Relaxed surfaces of KC2O3N10H3 (P21/c)

Miller indices refer to the conventional cell with roughly a = 6.3 Å, b = 18.2 Å, c = 7.8 Å, beta = 95.5°. A slab's termination, or an adsorbate's site, needn't be the most stable one. Unless it was free, the lattice is the bulk crystal's, which may come from another functional.

A (113) slab (40 C, 60 H, 20 K, 200 N and 60 O atoms), relaxed in r2SCAN with the first 208 atoms held:
380
Lattice="19.2972 0 0 -6.4022 20.0963 0 0 0 30.5285" pbc="T T F"
H 0.24 9.872 11.984
N 13.892 3.805 12.053
O -0.232 9.036 12.12
H 0.455 8.354 12.189
N 2.561 10.517 12.179
C 3.052 11.748 12.191
O 5.691 17.486 12.185
H 6.632 19.993 12.226
H 15.201 2.756 12.299
K 8.883 4.291 12.297
K -4.043 14.314 12.287
N 1.794 6.882 12.441
N 15.807 1.905 12.488
N 1.534 5.636 12.521
N 6.831 17.131 12.522
N 15.273 0.703 12.647
N 17.113 1.927 12.584
N 3.626 9.825 12.555
N 4.346 11.805 12.552
N 3.096 7.147 12.659
H 3.588 8.77 12.657
O 7.116 15.94 12.708
N 7.729 18.124 12.676
N 17.499 0.693 12.816
N 2.714 5.022 12.807
N 4.688 10.558 12.778
C 9.959 20.072 12.849
C 3.702 5.973 12.9
C 2.726 3.65 13.019
C 8.983 17.749 12.968
N 1.589 2.933 13.051
N 7.997 13.164 13.089
N 9.972 18.701 13.061
N 3.815 2.923 13.221
N 4.957 5.599 13.192
O 5.569 7.783 13.16
H 9.097 14.953 13.211
N 9.589 16.576 13.209
N 1.975 1.699 13.283
N 5.854 6.591 13.345
N 8.339 11.917 13.316
N 9.059 13.898 13.313
N 11.152 18.087 13.347
N 3.281 1.721 13.38
N 10.891 16.841 13.427
H 3.886 0.87 13.569
H 6.053 3.73 13.642
K -2.569 9.408 13.581
K 3.802 19.432 13.571
O 6.994 6.236 13.683
C 9.634 11.974 13.677
N 10.124 13.205 13.689
O 12.917 14.686 13.748
H 12.23 15.369 13.678
O -3.633 18.993 13.653
N -1.206 19.918 13.814
N 6.423 0.362 13.939
H 6.699 2.349 13.906
H 12.445 13.85 13.884
O -4 16.876 13.934
N -3.224 17.841 13.855
O 6.867 3.304 13.952
N 9.706 9.632 14.023
N 10.353 10.828 13.984
N -1.917 17.551 14
C -1.073 18.594 13.992
O 10.156 5.813 14.246
C 11.694 10.618 14.207
N 12.538 11.662 14.198
N 0.268 18.384 14.214
N 0.915 19.58 14.175
H 10.324 6.767 14.292
N 10.6 8.754 14.26
N 13.845 11.372 14.343
O 14.621 12.337 14.264
H -1.824 15.362 14.314
N 11.827 9.295 14.384
O 10.029 2.88 14.515
O 14.254 10.22 14.545
H -1.609 13.844 14.52
O -2.296 14.526 14.45
N 0.497 16.008 14.509
C 0.987 17.238 14.521
H 10.97 5.386 14.556
H 13.137 8.246 14.629
K 6.819 9.781 14.627
K -6.107 19.804 14.617
N 13.742 7.395 14.818
N -0.27 12.372 14.771
N 11.169 2.525 14.853
N 15.049 7.417 14.915
N -0.531 11.126 14.852
N 1.562 15.315 14.885
N 2.282 17.295 14.883
O 11.454 1.333 15.038
N 12.067 3.517 15.006
N 13.209 6.193 14.978
N 1.032 12.637 14.989
H 1.524 14.26 14.987
N 15.435 6.184 15.147
N 0.649 10.512 15.137
N 2.624 16.048 15.109
C 14.297 5.466 15.179
C 1.638 11.463 15.23
C 13.322 3.143 15.299
C 0.662 9.14 15.349
N 14.31 4.095 15.391
N -0.475 8.423 15.382
N 5.933 18.654 15.42
H 13.435 0.347 15.541
N 13.927 1.969 15.539
N 2.893 11.089 15.522
O 3.505 13.273 15.49
N -0.089 7.189 15.614
N 1.751 8.413 15.551
N 6.275 17.407 15.646
N 6.995 19.388 15.643
N 15.49 3.48 15.677
N 1.217 7.211 15.71
N 3.79 12.081 15.676
N 15.229 2.235 15.757
K 8.14 4.826 15.901
H 1.822 6.36 15.9
K -4.633 14.898 15.911
H 16.568 0.762 16.009
O 0.705 4.387 15.983
H 3.989 9.22 15.972
O 4.93 11.726 16.013
C 7.569 17.464 16.007
N 8.06 18.695 16.019
O 17.255 0.08 16.078
N 3.132 5.311 16.145
N 1.114 3.235 16.186
H 4.635 7.839 16.236
H 10.381 19.34 16.214
O 0.339 2.269 16.264
N 2.421 2.945 16.33
C 3.265 3.988 16.322
N 4.359 5.852 16.269
O 4.803 8.794 16.282
N 8.289 16.318 16.315
N 7.642 15.122 16.353
N 4.606 3.778 16.544
N 5.253 4.974 16.506
C 9.63 16.108 16.537
N 10.474 17.152 16.528
H 2.514 0.756 16.645
O 8.092 11.303 16.577
H 8.26 12.257 16.623
N 8.536 14.244 16.59
O 12.556 17.827 16.595
N 9.763 14.785 16.714
N 11.781 16.862 16.673
N 4.835 1.401 16.84
O 7.965 8.37 16.846
O -4.36 20.016 16.781
C 5.326 2.632 16.852
K 17.528 5.198 16.948
H 8.906 10.877 16.887
O 12.19 15.71 16.876
H -3.673 19.334 16.85
H 11.073 13.736 16.959
K 4.755 15.271 16.958
N 11.678 12.885 17.148
N -2.334 17.862 17.102
N 5.9 0.709 17.216
N 6.62 2.689 17.213
N 9.105 8.015 17.183
N 12.984 12.907 17.245
N -2.595 16.616 17.182
N 10.002 9.007 17.337
N 11.144 11.683 17.308
N -1.032 18.127 17.319
H -0.54 19.75 17.318
N 6.962 1.442 17.439
O 9.39 6.823 17.369
C 12.233 10.956 17.51
N 13.37 11.674 17.477
N -1.415 16.002 17.467
C 11.257 8.633 17.629
C -0.427 16.953 17.56
N 12.246 9.585 17.722
N -2.54 13.913 17.712
C -1.402 14.63 17.679
N 10.271 4.048 17.75
O 1.441 18.763 17.821
H 11.371 5.837 17.872
N 11.863 7.459 17.87
N -2.154 12.68 17.944
N -0.314 13.903 17.881
N 0.828 16.579 17.853
N 10.613 2.801 17.976
N 11.333 4.781 17.974
N 13.426 8.971 18.007
N -0.847 12.701 18.041
N 1.726 17.571 18.006
N 13.165 7.725 18.088
K 19.002 0.292 18.242
K 6.076 10.316 18.231
H -0.242 11.85 18.23
C 11.907 2.858 18.338
N 12.398 4.089 18.349
H 14.504 6.252 18.339
H 1.925 14.71 18.303
O 2.866 17.216 18.343
O 15.191 5.57 18.409
H 14.719 4.734 18.544
N 1.067 10.802 18.475
N -0.49 16.124 7.844
N -0.722 14.866 7.856
N 0.797 16.423 8.126
N 0.474 14.27 8.165
C 0.515 12.898 8.346
C 1.414 15.263 8.339
O 3.369 17.029 8.272
N 1.628 12.174 8.406
N -0.605 12.159 8.488
N -0.18 10.927 8.64
N 1.132 10.96 8.591
H 1.75 10.114 8.732
N 2.655 14.94 8.787
O 0.583 8.11 8.872
N 3.525 15.942 8.854
N 3.026 8.994 9.041
H 3.804 12.979 9.042
N 4.277 9.501 9.08
H 4.46 11.589 9.191
N 0.957 7.003 9.302
C 3.13 7.682 9.283
N 5.157 8.608 9.319
N 2.245 6.678 9.443
N 4.474 7.436 9.451
O 4.536 12.512 9.473
O 4.557 15.736 9.546
O 0.129 6.13 9.622
H 2.337 4.401 9.653
N 4.695 5.047 9.658
C 5.168 6.279 9.798
H 2.596 2.89 9.852
K -1.756 8.928 9.927
N 3.918 1.403 10.028
O 1.925 3.583 9.965
N 3.622 0.168 10.144
N 5.712 4.337 10.117
K 4.389 18.722 10.083
N 5.228 1.642 10.25
H 5.675 3.277 10.188
N 6.41 6.322 10.313
C 5.796 0.463 10.525
N 6.734 5.065 10.506
N -1.619 19.629 10.455
H 11.104 9.374 10.701
N -2.788 17.555 10.723
C -1.64 18.258 10.696
N 7.049 0.067 10.825
N 10.023 7.65 10.772
O 7.696 2.24 10.863
N 11.112 8.38 10.875
N -0.563 17.523 10.936
N 7.959 1.033 10.973
N 10.391 6.428 11.033
N -2.417 16.324 10.981
H 14.287 9.53 11.116
N -1.109 16.332 11.1
O 9.12 0.648 11.244
K -0.359 3.986 11.208
N 12.217 7.713 11.194
C 11.719 6.49 11.287
O 15.081 9.018 11.279
K 5.652 14.064 11.302
H -0.522 15.481 11.298
H 1.639 18.246 11.324
H 14.752 8.115 11.447
O -1.619 13.452 11.437
N -1.182 12.3 11.548
N 12.44 5.347 11.596
O -1.949 11.315 11.568
N 0.792 14.402 11.605
N 11.775 4.157 11.681
N 0.124 12.021 11.663
C 0.958 13.077 11.705
H 2.275 16.881 11.679
O 2.439 17.84 11.694
C 13.777 5.122 11.826
N 14.64 6.151 11.808
N 2 14.963 11.776
O 12.216 0.286 11.879
H 12.356 1.244 11.91
N 12.655 3.279 11.949
O 16.353 4.667 11.924
N 15.952 5.839 11.889
O 16.729 6.802 11.905
N 2.303 12.885 11.924
N 2.914 14.096 11.973
N 12.045 0.51 18.555
N 12.656 1.721 18.604
O -1.77 7.804 18.623
N -0.992 8.767 18.64
O -1.393 9.939 18.604
N 2.304 11.327 18.579
H 2.603 13.363 18.618
O 2.743 14.321 18.65
N 0.319 8.455 18.721
C 1.182 9.484 18.703
C 14.001 1.529 18.824
N 3.184 10.449 18.848
O 6.118 16.862 18.834
H 6.282 17.822 18.849
N 6.557 19.74 18.753
N 14.167 0.205 18.924
N 14.835 2.586 18.865
N 2.519 9.259 18.932
N 16.141 2.306 18.98
O 16.909 3.291 18.96
O 16.578 1.155 19.091
H 0.207 6.491 19.082
K 9.307 0.542 19.226
O -0.122 5.588 19.249
C 3.24 8.116 19.242
H 6.918 16.457 19.205
H 9.079 19.221 19.231
N 2.742 6.893 19.334
K 15.318 10.62 19.321
O 5.839 13.958 19.284
H 0.672 5.076 19.412
N 9.665 18.37 19.429
N 4.568 8.178 19.495
N 10.974 18.379 19.548
N 7 13.573 19.555
N 9.12 17.179 19.593
N 3.847 6.226 19.653
O 7.263 12.366 19.665
N 7.91 14.539 19.703
H 3.855 5.233 19.827
N 4.936 6.956 19.756
C 10.197 16.444 19.833
N 11.345 17.147 19.805
N 8.225 9.541 20.023
C 9.163 14.144 20.003
N 10.176 15.074 20.074
N 8.549 8.284 20.216
H 9.285 11.33 20.34
N 9.731 12.964 20.279
N 9.247 10.27 20.412
N 11.338 14.438 20.385
K 4.168 15.98 20.445
N 11.041 13.203 20.501
K 16.715 5.678 20.601
O 13.034 11.023 20.564
C 9.791 8.327 20.731
H 12.363 11.716 20.676
O 14.83 8.476 20.906
N 10.265 9.559 20.871
H 12.622 10.206 20.876
O 4 18.967 20.983
O 10.423 2.094 21.056
N 10.486 7.171 21.077
N 12.714 7.928 21.085
N 9.802 5.998 21.21
C 11.829 6.924 21.246
N 14.002 7.603 21.226
H 10.499 3.018 21.337
N 10.682 5.105 21.448
H 11.155 1.627 21.487
N 11.933 5.612 21.487
O 14.376 6.496 21.657
N 5.031 18.76 21.675
N 5.902 19.763 21.742
H 13.209 4.492 21.796
N 13.827 3.646 21.938
N 15.139 3.679 21.889
N 15.564 2.447 22.041
N 13.331 2.432 22.122
C 14.444 1.708 22.182
C 7.142 19.439 22.189
O 5.188 17.674 22.256
N 14.485 0.336 22.364
N 7.76 18.279 22.403
N 9.047 18.579 22.685
N 9.279 19.837 22.673
